Relaxed point defects in CdMg3 (P63/mmc)

Each is one defect in a periodic cell, named by the atoms that it adds and removes. Nearby atoms may have rearranged, and its site needn't be the most stable one. Unless it was free, the lattice is the bulk crystal's, which may come from another functional.

One interstitial H atom (Cd2HMg6), relaxed in r2SCAN with the lattice free:
9
Lattice="0 0 5.0046 3.1427 5.4434 0 -6.2855 0 0" pbc="T T T"
Mg -4.704 0.907 1.138
Mg -1.598 0.907 1.138
Mg -3.151 3.597 1.138
Cd -0.008 3.618 1.083
Mg -0.008 1.825 3.601
Mg -1.561 4.515 3.601
Mg 1.545 4.515 3.601
Cd -3.151 1.804 3.656
H 3.135 5.433 4.872
